Relaxed structures: amorphous SiO2/HfO2 with an oxide layer of 75% Li and 25% Mg

Each slab has the added oxide between SiO2 below and HfO2 above. Learned potentials melted, quenched and relaxed it. DFT then relaxed only its middle, for up to 12 steps.

A slab (Hf24Li6Mg2O101Si24), relaxed in r2SCAN:
157
Lattice="10.5 0 0 0 10.5 0 0 0 28" pbc="T T F"
O 4.412 6.795 5.494
O 7.144 5.593 5.595
O 6.762 8.245 5.633
O 9.366 8.758 5.642
O 7.743 0.365 5.828
O 1.712 7.989 5.824
O 1.966 5.513 6.03
Si 6.051 6.814 6.009
O 9.973 4.476 6.076
Si 2.872 6.86 6.215
Si 7.913 9.271 6.223
O 7.751 3.126 6.373
Si 8.308 4.665 6.399
O 5.55 1.588 6.503
Si 0.274 8.526 6.462
Si 7.18 1.645 6.703
Si 0.908 4.649 6.936
O 0.64 10.018 6.953
O 3.124 0.401 7.054
O 1.903 3.441 7.459
Si 4.538 0.977 7.621
O 5.881 6.712 7.621
O 10.245 7.582 7.662
O 8.402 5.485 7.796
O 3.268 7.054 7.792
Si 1.796 0.036 7.924
O 7.734 9.245 7.871
O 4.245 4.676 7.997
O 7.498 1.3 8.281
O 0.429 5.288 8.368
Si 4.544 6.226 8.379
Si 9.655 6.299 8.447
Si 3.195 3.532 8.471
O 5.365 10.351 8.472
O 4.045 2.17 8.579
O 1.057 1.199 8.819
Si 6.973 10.341 8.83
O 2.264 9.379 8.97
O 4.863 6.283 9.934
O 9.297 6.831 9.943
O 2.701 3.874 10.003
Si 0.286 0.904 10.227
O 9.293 1.53 10.257
Si 1.61 8.95 10.395
O 0.211 9.788 10.376
O 7.295 10.227 10.385
O 1.232 7.4 10.647
Li 4.618 1.257 10.972
Si 8.153 0.922 11.24
Si 10.258 7.003 11.295
O 1.088 1.425 11.514
Si 4.844 6.354 11.537
O 2.677 9.502 11.454
O 4.558 2.964 11.634
Si 3.238 3.851 11.564
Li 6.29 3.626 11.732
O 7.105 1.952 11.841
O 10.212 5.45 11.834
Li 6.479 8.981 11.79
O 4.765 7.913 11.853
O 3.641 5.412 12.066
O 6.278 5.851 12.164
O 5.056 10.352 12.181
O 8.848 0.04 12.365
O 9.959 8.028 12.5
Si 3.928 9.211 12.453
O 2.164 3.511 12.742
O 7.492 8.127 13.231
Mg 6.138 1.016 13.314
Hf 0.889 2.013 13.335
Si 9.748 4.889 13.272
O 9.784 3.264 13.417
Si 7.017 6.589 13.501
O 8.298 5.543 13.71
O 3.42 8.889 13.889
Hf 9.053 9.357 13.887
Li 2.976 4.83 14.052
O 0.444 5.376 14.293
O 0.006 0.418 14.477
O 7.518 0.415 14.632
O 5.882 6.758 14.623
O 4.853 1.112 14.738
O 2.365 1.552 14.762
Li 8.336 2.204 15.198
O 4.104 3.755 15.209
Si 3.796 2.19 15.356
O 10.091 7.662 15.425
Mg 3.436 9.986 15.374
Si 0.108 6.12 15.669
O 6.575 2.646 16.265
Hf 6.345 0.536 16.354
O 7.505 9.099 16.416
Hf 0.665 0.869 16.46
Hf 5.902 7.692 16.482
O 4.963 9.503 16.461
O 1.858 9.661 16.469
O 9.662 5.177 16.598
O 7.003 5.843 16.613
O 1.467 6.366 16.56
O 9.486 2.033 16.679
O 1.421 2.758 16.79
O 3.915 1.678 16.934
Hf 5.661 4.302 16.867
O 4.306 6.698 17.163
Hf 0.536 8.332 17.198
O 9.916 10.006 17.364
Hf 10.129 3.552 17.742
O 3.854 4.264 17.944
Hf 2.784 6.008 18.177
O 9.362 7.588 18.172
O 6.939 0.456 18.301
Hf 2.732 2.612 18.3
Hf 8.068 5.943 18.316
Hf 8.193 9.353 18.301
O 6.753 7.766 18.545
O 1.601 0.896 18.561
O 1.402 4.35 18.641
O 6.396 4.528 18.645
O 1.837 7.825 18.643
Li 2.837 9.671 18.567
O 8.851 4.28 18.923
O 4.979 2.564 20.247
O 10.232 2.563 20.223
O 4.978 6.064 20.246
O 10.231 6.062 20.223
O 4.977 9.563 20.247
O 10.231 9.562 20.223
O 2.26 2.556 20.432
O 7.505 2.566 20.43
O 2.259 6.058 20.429
O 7.505 6.063 20.431
O 2.26 9.559 20.432
O 7.503 9.564 20.433
Hf 1.146 0.808 20.711
Hf 6.39 0.814 20.728
Hf 1.146 4.308 20.708
Hf 6.39 4.313 20.729
Hf 1.145 7.809 20.708
Hf 6.39 7.812 20.728
Hf 3.726 2.557 21.83
Hf 8.982 2.563 21.811
Hf 3.725 6.058 21.828
Hf 8.982 6.061 21.81
Hf 3.726 9.557 21.83
Hf 8.982 9.562 21.81
O 5.021 0.811 22.202
O 7.834 0.815 22.245
O 10.273 0.812 22.178
O 2.578 4.308 22.246
O 5.021 4.311 22.204
O 7.836 4.314 22.247
O 10.276 4.309 22.179
O 2.578 7.807 22.246
O 5.021 7.809 22.203
O 7.836 7.812 22.245
O 10.275 7.813 22.177
O 2.577 0.807 22.251

A slab (Hf24Li6Mg2O101Si24), relaxed in r2SCAN:
157
Lattice="10.5 0 0 0 10.5 0 0 0 27" pbc="T T F"
O 4.008 6.889 5.027
O 0.987 2.714 5.165
O 1.86 5.415 5.154
O 1.375 8.033 5.211
O 0.278 0.039 5.358
O 5.607 4.732 5.398
O 6.736 7.254 5.412
Si 2.464 6.873 5.624
O 9.162 8.438 5.565
O 5.872 1.86 5.748
Si 5.41 6.345 5.722
Si 0.933 4.253 5.787
O 9.908 4.815 5.892
Si 0.179 8.973 5.864
Si 1.073 1.298 6.017
O 6.916 9.828 6.011
O 2.594 0.757 6.238
Si 6.163 3.413 6.215
O 7.766 3.491 6.234
Si 7.649 8.38 6.203
Si 6.219 0.589 6.745
Si 8.824 4.387 7.033
O 2.664 7.051 7.244
O 1.383 4.031 7.316
O 5.21 6.527 7.32
O 4.829 0.07 7.441
O 0.527 1.597 7.547
O 0.377 8.959 7.463
Si 3.307 0.58 7.693
O 5.564 3.476 7.716
O 8.032 5.595 7.713
O 7.77 8.082 7.813
O 7.292 1.156 7.858
Si 3.836 6.4 8.171
O 3.392 2.081 8.316
Si 0.557 3.048 8.295
O 9.531 3.603 8.273
O 3.46 4.846 8.294
Si 4.21 3.451 8.579
O 2.446 10.055 8.655
Si 7.789 6.795 8.787
Si 0.943 9.548 8.871
Si 7.647 0.643 9.425
O 8.553 9.745 9.511
O 6.465 6.393 9.608
O 3.99 7.046 9.645
O 0.392 0.278 9.761
O 0.764 2.801 9.892
O 0.501 8.372 9.892
O 8.741 1.744 10.038
O 8.789 7.186 10.017
O 6.333 0.513 10.242
O 4.293 3.353 10.203
Si 9.42 8.655 10.335
Si 10.285 1.582 10.436
Si 5.28 6.749 10.614
Li 5.158 1.54 10.899
O 5.033 5.466 11.568
O 5.594 7.921 11.642
Si 4.422 3.987 11.701
O 9.537 9.194 11.877
O 10.416 1.358 12.061
O 5.52 2.875 12.22
O 3.198 4.107 12.749
Si 10.274 10.342 12.787
Li 1.44 7.936 12.982
Si 5.183 8.259 13.183
O 3.593 8.642 13.197
O 1.234 9.853 13.234
Li 9.494 3.014 13.539
O 8.817 4.828 13.62
O 6.135 9.496 13.578
O 3.955 1.434 13.666
Si 5.302 2.366 13.773
Mg 2.152 2.785 13.895
O 9.284 0.148 14.035
Li 7.122 5.332 14.075
O 0.32 6.773 14.065
O 0.636 3.95 14.249
O 5.338 6.982 14.216
O 6.625 1.645 14.327
Si 10.178 5.279 14.318
Mg 3.818 5.514 14.396
Hf 3.044 10.171 14.431
O 5.221 3.857 14.476
Hf 7.443 10.374 14.765
O 1.857 1.247 15.164
O 2.262 6.053 15.671
O 1.821 9.078 15.811
O 7.16 8.68 15.917
O 4.304 9.517 15.9
O 7.044 5.516 16.029
O 9.909 5.525 16.005
O 9.879 1.971 16.128
O 9.815 9.004 16.112
Hf 0.66 7.31 16.161
Hf 0.426 0.259 16.287
O 4.595 2.073 16.296
O 4.556 5.512 16.31
Li 0.378 3.66 16.408
Hf 5.879 7.184 16.406
Hf 5.624 3.804 16.515
Li 5.447 0.434 16.772
O 7.424 0.518 16.761
O 2.061 3.712 17.295
O 7.291 3.525 17.529
Hf 2.953 5.532 17.548
Hf 8.616 2.006 17.636
Hf 8.486 5.437 17.55
Hf 8.437 8.864 17.581
Hf 3.151 9.111 17.591
O 1.864 0.38 17.704
Hf 3.138 2.03 17.657
O 1.899 7.332 17.814
O 7.235 7.176 17.923
O 4.501 7.484 17.944
O 9.733 7.227 17.952
O 9.669 0.19 18.094
O 9.703 3.809 18.117
O 4.372 0.241 18.201
O 4.446 3.812 18.165
O 3.281 2.022 19.744
O 8.532 2.026 19.733
O 3.281 5.522 19.745
O 8.535 5.528 19.73
O 3.277 9.029 19.745
O 8.531 9.036 19.73
O 0.563 2.027 19.936
O 5.809 2.024 19.939
O 0.564 5.524 19.932
O 5.809 5.527 19.931
O 0.561 9.028 19.938
O 5.807 9.027 19.932
Hf 4.693 0.275 20.228
Hf 9.947 0.278 20.218
Hf 4.696 3.775 20.225
Hf 9.949 3.774 20.215
Hf 4.695 7.276 20.225
Hf 9.95 7.276 20.214
Hf 2.033 2.023 21.33
Hf 7.287 2.025 21.321
Hf 2.032 5.521 21.328
Hf 7.286 5.527 21.315
Hf 2.031 9.025 21.331
Hf 7.284 9.027 21.317
O 3.329 0.274 21.706
O 6.139 0.274 21.75
O 8.581 0.278 21.694
O 3.329 3.771 21.701
O 6.14 3.779 21.746
O 8.58 3.777 21.686
O 0.888 7.273 21.746
O 3.33 7.274 21.701
O 6.141 7.277 21.745
O 8.582 7.279 21.683
O 0.885 0.277 21.752
O 0.885 3.776 21.752

A slab (Hf24Li6Mg2O101Si24), relaxed in r2SCAN:
157
Lattice="10.5 0 0 0 10.5 0 0 0 28" pbc="T T F"
O 7.545 0.778 5.382
O 10.329 0.141 5.498
O 1.851 8.677 5.61
O 4.796 1.503 5.726
O 2.401 5.958 5.828
O 2.276 0.732 5.876
O 6.737 3.185 5.894
Si 8.825 0.057 6.11
Si 6.364 1.635 6.139
O 4.416 7.71 6.111
O 8.548 8.969 6.105
Si 1.202 10.078 6.203
O 6.147 5.694 6.306
Si 2.773 7.508 6.263
O 2.776 3.269 6.386
Si 3.366 1.736 6.493
O 0.393 4.509 6.842
Si 2.027 4.667 6.795
Si 6.69 4.343 7.006
O 9.346 6.672 7.046
Si 5.548 6.995 7.067
Si 8.456 7.984 7.371
O 8.212 4.478 7.549
O 8.913 0.657 7.642
O 6.854 7.806 7.579
O 6.475 1.238 7.721
Si 9.656 5.201 7.657
O 0.888 9.844 7.794
O 2.497 7.604 7.863
O 3.584 1.217 8.008
O 5.593 3.934 8.148
O 2.55 5.073 8.284
O 4.798 6.534 8.427
Si 7.773 1.135 8.704
O 9.142 8.653 8.675
Si 3.217 6.475 8.773
Si 4.824 0.985 8.971
Li 4.073 3.893 8.962
Si 0.05 9.358 9.096
O 10.115 5.268 9.205
O 5.014 9.95 9.303
O 8.007 2.471 9.498
O 7.425 10.461 9.729
O 0.76 8.174 9.954
O 4.807 2.036 10.132
Mg 6 6.074 10.106
O 10.305 0.089 10.151
O 7.53 5.059 10.201
O 3.066 6.804 10.31
O 6.474 7.886 10.281
Si 6.29 9.414 10.276
O 4.738 4.666 10.54
Si 7.826 3.614 10.685
Si 10.34 4.873 10.796
O 1.374 4.401 11.217
Si 4.981 3.284 11.259
O 9.345 3.691 11.321
Si 0.259 7.726 11.444
O 10.044 6.289 11.529
O 6.577 3.014 11.678
O 6.004 10.01 11.761
Si 10.219 10.494 11.828
Si 3.053 7.068 11.921
O 9.84 8.887 12.055
O 3.67 3.122 12.23
O 4.186 8.153 12.209
Li 7.136 0.998 12.423
O 1.595 7.606 12.361
O 1.149 0.322 12.485
O 9.031 0.817 12.546
Si 2.448 4.247 12.484
O 3.282 5.665 12.656
Si 5.01 9.355 12.901
O 4.166 0.15 13.367
O 1.786 3.97 13.899
O 5.911 8.822 14.114
O 6.946 0.914 14.329
Hf 1.716 0.388 14.424
Li 0.884 8.041 14.582
O 2.468 9.046 14.642
Hf 8.932 1.089 14.665
O 0.309 1.912 14.753
O 5.349 2.999 14.802
Hf 5.034 0.945 14.986
O 10.311 9.89 14.974
O 3.104 1.702 15.239
O 8.574 3.13 15.201
O 6.933 5.833 15.19
Mg 3.45 3.72 15.312
Hf 0.198 3.795 15.562
Hf 6.255 7.582 15.632
Hf 6.771 3.948 15.756
O 10.053 5.731 15.914
O 4.397 7.166 16.033
O 1.967 4.38 16.407
O 4.571 10.234 16.528
O 8.671 0.467 16.606
Hf 3.02 8.775 16.583
O 4.901 4.609 16.745
O 1.164 7.72 16.676
O 1.713 10.361 16.869
Li 2.961 1.197 17.102
Hf 10.325 9.685 17.071
Si 10.478 6.653 17.191
O 0.008 3.03 17.442
O 6.821 2.846 17.548
O 9.413 7.88 17.545
O 6.426 7.864 17.574
Hf 4.782 6.558 18.057
Hf 8.315 1.473 18.301
O 3.276 2.603 18.263
Hf 1.631 3.917 18.286
Li 5.467 9.529 18.283
Hf 5.051 3.573 18.433
O 3.657 8.145 18.358
O 0.288 5.667 18.462
O 9.983 0.312 18.734
O 6.84 0.369 18.786
O 3.357 5.215 18.789
O 6.272 5.333 18.805
Li 8.039 7.986 18.835
O 1.45 4.051 20.411
O 4.951 4.051 20.408
O 8.454 4.053 20.407
O 1.443 9.302 20.404
O 4.952 9.301 20.404
O 8.462 9.303 20.404
O 1.45 1.33 20.598
O 4.952 1.326 20.599
O 8.453 1.329 20.595
O 1.449 6.577 20.6
O 4.95 6.576 20.601
O 8.451 6.579 20.596
Hf 3.199 0.215 20.887
Hf 6.704 0.214 20.885
Hf 10.201 0.21 20.889
Hf 3.198 5.462 20.893
Hf 6.701 5.463 20.89
Hf 10.199 5.46 20.891
Hf 1.45 2.795 21.993
Hf 4.952 2.798 21.99
Hf 8.453 2.796 21.989
Hf 1.448 8.049 21.988
Hf 4.951 8.048 21.987
Hf 8.453 8.048 21.986
O 3.201 1.649 22.414
O 6.702 1.649 22.413
O 10.201 1.645 22.416
O 3.201 4.091 22.366
O 6.703 4.09 22.361
O 10.197 4.088 22.365
O 3.199 6.902 22.416
O 6.701 6.901 22.414
O 10.198 6.897 22.416
O 3.197 9.342 22.355
O 6.703 9.341 22.355
O 10.202 9.34 22.366

A slab (Hf24Li6Mg2O101Si24), relaxed in r2SCAN:
157
Lattice="10.5 0 0 0 10.5 0 0 0 28" pbc="T T F"
O 3.939 5.173 5.486
O 6.318 6.711 5.463
O 8.316 8.392 5.642
O 1.421 1.264 5.717
O 9.181 1.003 5.783
O 1.202 4.577 5.781
O 3.978 0.631 5.918
O 5.67 9.144 5.95
O 0.269 9.429 5.918
O 8.992 4.563 5.98
O 10.44 6.802 5.989
O 6.534 1.057 6.142
Si 5.37 5.598 6.155
Si 6.825 8.054 6.224
Si 0.126 0.5 6.301
O 6.305 4.277 6.311
Si 9.786 8.22 6.348
Si 2.709 4.539 6.374
Si 10.389 5.257 6.462
Si 5.329 0.082 6.592
Si 2.78 1.459 6.586
O 3.137 3.019 6.671
Si 7.97 1.132 6.865
Si 7.769 4.099 6.97
O 8.038 2.604 7.5
O 4.993 6.322 7.555
O 2.613 5.385 7.758
O 0.086 0.824 7.913
O 7.034 8.044 7.853
O 9.595 8.329 7.963
O 8.042 10.459 7.976
O 2.591 0.856 8.087
O 10.423 5.112 8.097
O 5.168 0.045 8.215
O 7.86 4.992 8.319
Si 8.206 8.943 8.542
Si 3.793 6.082 8.599
O 3.433 7.733 8.826
Si 1.27 0.757 9.014
Si 9.235 4.966 9.189
Li 4.246 0.919 9.5
Si 4.457 8.777 9.553
O 1.117 2.095 9.947
O 9.39 3.489 9.904
O 1.233 9.939 9.905
O 4.262 5.438 9.983
O 8.146 8.729 10.109
O 9.202 6.206 10.313
O 5.482 7.752 10.331
O 3.999 9.924 10.511
Si 10.178 2.305 10.712
O 9.755 0.718 10.988
Si 8.905 7.661 11.081
Si 4.944 6.41 11.174
Si 0.352 9.969 11.276
O 10.277 8.474 11.456
O 3.605 7.011 11.976
O 10.266 2.945 12.178
O 5.871 5.663 12.182
Li 4.405 9.22 12.207
Li 1.046 4.576 12.518
O 8.098 7.619 12.457
O 1.292 10.273 12.546
O 3.017 4.507 12.746
O 2.91 1.813 13.01
Si 3.113 6.109 13.246
O 5.776 8.878 13.293
O 1.563 6.446 13.572
Si 1.848 0.774 13.73
Si 3.537 3.2 13.667
Si 7.209 8.318 13.67
Si 10.004 2.742 13.811
O 5.114 3.286 13.882
O 0.477 1.514 14.235
O 0.189 4.157 14.166
Mg 5.854 5.204 14.156
Li 6.525 2.069 14.328
O 8.513 2.706 14.384
O 4.042 6.312 14.533
O 8.099 9.457 14.47
Li 9.912 8.755 14.579
O 6.898 6.991 14.652
Li 5.033 7.918 14.731
O 2.52 10.405 14.899
O 2.672 3.341 15.026
O 9.65 6.98 15.127
Hf 0.599 5.738 15.177
O 6.974 4.708 15.959
O 6.886 1.445 16.195
Hf 8.046 6.46 16.271
O 10.059 9.287 16.338
O 9.541 4.788 16.537
O 4.679 8.476 16.495
Hf 8.234 10.204 16.467
O 9.471 1.472 16.624
Hf 8.162 3.069 16.567
O 4.062 1.43 16.724
O 4.359 4.869 16.72
O 1.709 5.434 16.843
Mg 3.452 6.682 16.802
O 7.551 8.345 16.848
Hf 3.199 9.925 16.781
Hf 3.182 3.279 16.916
O 2.099 8.155 17.029
O 1.618 0.013 17.908
O 1.478 3.053 17.931
Hf 5.669 1.384 18.027
Hf 0.396 8.654 17.969
O 6.861 3.136 18.132
Hf 5.723 4.883 18.14
O 6.992 6.417 18.1
Hf 5.908 8.37 18.12
O 6.88 10.271 18.123
Hf 0.218 1.415 18.166
Hf 0.265 4.822 18.158
O 10.024 6.757 18.397
O 4.369 3.16 18.646
O 9.522 3.207 18.589
O 4.466 6.715 18.601
O 4.389 10.103 18.552
O 9.588 10.214 18.639
O 0.317 1.435 20.237
O 5.567 1.436 20.239
O 0.317 4.945 20.234
O 5.567 4.941 20.238
O 0.319 8.443 20.236
O 5.568 8.442 20.238
O 3.04 1.446 20.432
O 8.289 1.446 20.432
O 3.04 4.945 20.433
O 8.288 4.945 20.431
O 3.04 8.444 20.431
O 8.291 8.444 20.432
Hf 4.154 3.195 20.725
Hf 9.403 3.196 20.721
Hf 4.155 6.696 20.722
Hf 9.405 6.695 20.719
Hf 4.155 10.195 20.721
Hf 9.405 10.195 20.719
Hf 1.569 1.442 21.821
Hf 6.82 1.442 21.823
Hf 1.568 4.944 21.82
Hf 6.82 4.944 21.823
Hf 1.569 8.443 21.821
Hf 6.821 8.443 21.822
O 0.277 3.196 22.19
O 2.717 3.194 22.248
O 5.526 3.194 22.196
O 7.968 3.196 22.248
O 0.276 6.696 22.193
O 2.717 6.694 22.246
O 5.526 6.698 22.194
O 7.968 6.692 22.247
O 0.276 10.194 22.193
O 2.717 10.194 22.245
O 5.527 10.195 22.194
O 7.968 10.194 22.245

A slab (Hf24Li6Mg2O101Si24), relaxed in r2SCAN:
157
Lattice="10.5 0 0 0 10.5 0 0 0 28" pbc="T T F"
O 1.486 5.811 5.32
O 1.448 0.438 5.613
O 2.027 2.975 5.575
O 0.643 8.482 5.676
O 9.312 0.175 5.994
O 3.98 1.221 5.991
Si 1.259 4.335 6.033
O 10.128 4.132 6.072
O 6.756 0.891 6.156
Si 1.515 7.2 6.229
O 5.111 9.277 6.237
Si 0.287 9.986 6.235
Si 2.407 1.551 6.309
O 3.102 7.544 6.442
Si 5.26 0.381 6.562
Si 8.188 0.898 6.968
Si 4.492 8.036 7.12
O 7.865 5.227 7.249
O 8.543 2.497 7.295
Si 9.067 4.085 7.328
O 5.612 6.841 7.316
O 1.867 4.511 7.536
O 0.76 6.857 7.635
O 2.063 1.444 7.939
O 0.387 9.993 7.859
Si 6.961 6.324 8.115
O 5.217 0.581 8.162
O 8.077 10.421 8.314
Si 0.943 5.465 8.456
O 7.754 7.709 8.547
O 10.018 4.666 8.579
O 4.125 8.691 8.577
Si 0.948 0.635 8.86
O 10.22 1.596 9.322
Si 7.762 9.146 9.302
Si 4.861 9.972 9.27
O 6.558 5.448 9.413
O 1.65 5.936 9.831
O 8.214 3.332 9.864
O 6.279 9.496 9.911
O 1.511 10.454 10.189
Si 9.28 2.235 10.516
Si 7.156 4.384 10.486
O 4.038 10.499 10.531
O 8.538 8.985 10.713
Si 1.618 7.036 11.027
O 0.223 7.812 11.049
O 5.932 3.561 11.139
O 2.721 8.243 11.063
Si 2.66 9.882 11.169
O 8.401 1.237 11.392
O 10.369 3.015 11.449
Li 6.92 0.042 11.508
O 7.815 5.268 11.647
Si 9.515 8.437 11.925
O 3.571 4.101 12.07
O 1.795 6.143 12.354
Si 5.098 3.736 12.507
Li 2.921 1.908 12.73
O 2.542 10.46 12.655
O 8.995 7.179 12.844
O 9.784 9.609 12.971
Si 0.007 3.202 13.067
Si 2.527 4.887 13.057
Si 8.479 5.611 13.061
O 4.993 2.211 13.164
Mg 8.728 0.801 13.293
O 6.67 0.083 13.407
O 1.556 3.631 13.365
O 9.586 4.49 13.413
O 5.574 4.782 13.572
Li 0.849 10.451 13.659
O 10.34 1.801 13.825
O 5.009 7.965 13.837
Li 3.546 9.23 13.831
Si 6.142 1.447 14.09
O 7.516 2.256 14.44
O 3.163 5.541 14.386
O 7.625 5.876 14.395
Li 6.31 9.117 14.611
Hf 5.505 6.438 14.793
O 0.288 6.571 15.124
Mg 8.927 7.134 15.223
O 2.098 8.963 15.201
Hf 2.076 6.975 15.427
O 5.555 1.332 15.6
O 6.856 7.666 15.951
Li 3.813 2.187 16.136
O 1.804 2.97 16.221
O 4.152 6.916 16.33
O 9.467 2.933 16.422
Hf 7.341 2.078 16.546
O 0.417 0.604 16.676
Si 0.436 2.243 16.658
O 8.16 0.332 16.78
O 3.392 0.409 16.92
O 4.144 3.911 17.103
O 9.174 7.549 17.093
Hf 1.882 9.642 17.113
O 1.857 7.46 17.427
O 7.278 3.965 17.462
Hf 7.221 7.602 17.894
Hf 2.278 3.797 18.101
O 0.517 5.16 18.136
O 5.587 8.908 18.149
O 5.852 1.914 18.161
Hf 9.4 0.188 18.317
O 0.513 2.583 18.306
Hf 9.287 3.958 18.309
Hf 4.04 7.305 18.254
Hf 4.691 0.277 18.382
O 5.812 6.128 18.379
Hf 5.487 4.031 18.456
Hf 10.465 7.14 18.456
O 0.367 9.241 18.468
O 3.157 9.192 18.821
O 8.516 2.07 18.855
O 3.2 2.215 18.933
O 3.17 5.544 18.906
O 8.564 5.851 18.882
O 8.233 9.149 18.913
O 4.441 0.398 20.491
O 9.688 0.407 20.479
O 4.445 3.9 20.489
O 9.69 3.904 20.483
O 4.445 7.392 20.494
O 9.692 7.401 20.484
O 1.914 0.393 20.675
O 7.161 0.408 20.683
O 1.915 3.892 20.677
O 7.163 3.909 20.688
O 1.919 7.391 20.682
O 7.163 7.404 20.686
Hf 3.031 2.144 20.968
Hf 8.276 2.157 20.968
Hf 3.033 5.641 20.972
Hf 8.278 5.656 20.972
Hf 3.031 9.144 20.974
Hf 8.276 9.156 20.966
Hf 0.441 0.395 22.063
Hf 5.692 0.402 22.077
Hf 0.442 3.893 22.067
Hf 5.692 3.903 22.079
Hf 0.443 7.393 22.068
Hf 5.694 7.4 22.081
O 4.398 2.152 22.446
O 9.649 2.152 22.439
O 9.647 5.651 22.445
O 9.645 9.156 22.437
O 1.59 2.141 22.49
O 6.841 2.154 22.499
O 1.587 5.64 22.491
O 4.395 5.644 22.454
O 6.84 5.656 22.505
O 1.586 9.143 22.491
O 4.395 9.15 22.452
O 6.838 9.154 22.496

A slab (Hf24Li6Mg2O101Si24), relaxed in r2SCAN:
157
Lattice="10.5 0 0 0 10.5 0 0 0 28" pbc="T T F"
O 3.78 10.468 5.376
O 1.109 0.936 5.455
O 6.567 9.819 5.635
O 9.047 0.356 5.665
O 8.426 7.992 5.793
Si 2.573 0.771 6.136
Si 8.095 9.594 6.167
Si 10.237 1.318 6.29
O 10.096 2.97 6.3
O 6.473 6.124 6.292
Si 5.128 10.182 6.3
O 3.135 2.263 6.474
O 8.878 5.301 6.539
Si 7.968 6.648 6.649
O 5.051 3.951 6.819
O 5.435 1.147 6.982
O 4.681 8.892 7.185
Si 4.541 2.48 7.27
Si 9.962 4.317 7.262
Si 5.628 5.337 7.442
O 0.673 5.413 7.542
O 2.347 10.496 7.571
O 10.433 0.871 7.844
O 8.275 9.634 7.78
O 4.578 6.407 8.05
O 2.32 7.533 7.96
O 7.896 7.128 8.218
Si 3.906 7.888 8.199
Si 0.96 6.769 8.435
O 10.276 7.886 8.423
O 6.603 4.826 8.641
Si 1.273 0.52 8.675
O 9.624 3.639 8.709
Si 8.754 8.41 8.731
O 4.354 2.448 8.877
O 1.889 1.831 9.449
O 4.255 8.513 9.651
O 1.031 9.864 9.729
O 1.286 6.236 9.929
Si 3.188 2.654 9.995
Si 9.061 3.637 10.209
Si 6.819 5.28 10.205
O 2.869 4.199 10.293
O 6.224 6.767 10.312
O 8.301 8.601 10.267
O 7.835 2.587 10.489
O 8.427 5.121 10.5
Si 4.919 7.551 10.822
Li 4.22 10.218 10.888
Si 2.345 5.594 10.99
O 7.251 0.178 11.195
O 10.26 3.192 11.212
O 3.681 6.588 11.181
O 3.784 1.95 11.338
Si 1.162 9.752 11.352
O 6.102 4.539 11.462
Si 7.349 9.105 11.518
O 5.694 8.744 11.655
Si 7.429 1.657 11.778
O 0.553 8.382 11.831
O 2.687 9.881 11.833
O 0.319 0.578 11.881
Si 10.26 2.01 12.332
O 1.697 5.494 12.424
O 6.069 1.958 12.572
O 8.705 1.745 12.794
Si 4.478 2.234 12.815
Mg 9.707 7.611 12.86
O 8.065 8.629 12.857
Li 1.915 7.339 13.037
Si 5.72 4.756 13.05
O 4.379 3.812 13.222
O 5.376 6.309 13.362
O 0.557 2.479 13.654
Li 1.433 4.228 13.661
Mg 2.902 10.143 13.722
O 3.796 1.317 13.909
O 6.842 4.31 14.116
O 0.555 7.468 14.346
O 3.254 8.314 14.35
Li 7.577 8.505 14.677
O 8.596 6.53 14.806
Hf 4.867 7.232 15.038
O 1.438 10.286 15.13
Hf 0.079 1.228 15.256
Si 9.997 6.999 15.473
O 5.897 8.802 15.545
Li 3.629 1.409 15.833
O 8.984 3.053 15.794
Hf 7.768 4.623 15.861
O 3.298 6.512 16.097
Hf 2.049 8.381 16.051
O 9.115 0.356 16.22
O 0.2 5.746 16.223
O 5.376 1.16 16.429
O 9.981 8.353 16.401
O 5.973 5.988 16.46
O 0.613 2.104 16.859
O 3.448 9.389 16.98
Hf 5.546 9.914 17.334
O 7.023 3.301 17.407
O 3.246 2.481 17.465
Hf 8.689 2.042 17.573
O 8.385 5.735 17.568
O 7.167 8.4 17.869
Hf 8.935 9.463 17.917
O 7.38 0.488 18
Hf 5.21 2.415 18.019
Hf 3.405 6.022 18.015
O 1.799 7.385 17.967
O 1.851 4.754 18.218
Hf 0.001 5.912 18.18
Hf 6.67 6.526 18.256
Hf 1.541 2.844 18.385
O 9.874 0.642 18.716
O 10.004 3.885 18.661
O 4.671 4.424 18.66
O 4.739 7.43 18.66
O 4.709 0.623 18.802
O 9.719 7.718 18.799
Li 2.341 9.079 18.915
O 0.791 2.426 20.332
O 6.044 2.426 20.338
O 0.794 5.922 20.331
O 6.044 5.928 20.339
O 0.793 9.423 20.332
O 6.047 9.423 20.337
O 3.519 2.429 20.535
O 8.764 2.427 20.526
O 3.517 5.93 20.533
O 8.767 5.93 20.526
O 3.516 9.431 20.534
O 8.768 9.427 20.526
Hf 4.633 0.679 20.826
Hf 9.882 0.679 20.814
Hf 4.633 4.181 20.823
Hf 9.881 4.178 20.812
Hf 4.631 7.681 20.825
Hf 9.883 7.678 20.813
Hf 2.045 2.428 21.919
Hf 7.298 2.426 21.92
Hf 2.045 5.926 21.919
Hf 7.3 5.928 21.92
Hf 2.043 9.427 21.92
Hf 7.301 9.425 21.92
O 0.752 0.677 22.288
O 3.192 0.679 22.349
O 6.006 0.677 22.295
O 8.448 0.677 22.342
O 0.752 4.178 22.287
O 3.193 4.178 22.347
O 6.005 4.18 22.295
O 8.446 4.178 22.339
O 0.751 7.678 22.288
O 3.191 7.678 22.348
O 6.005 7.683 22.295
O 8.448 7.676 22.343
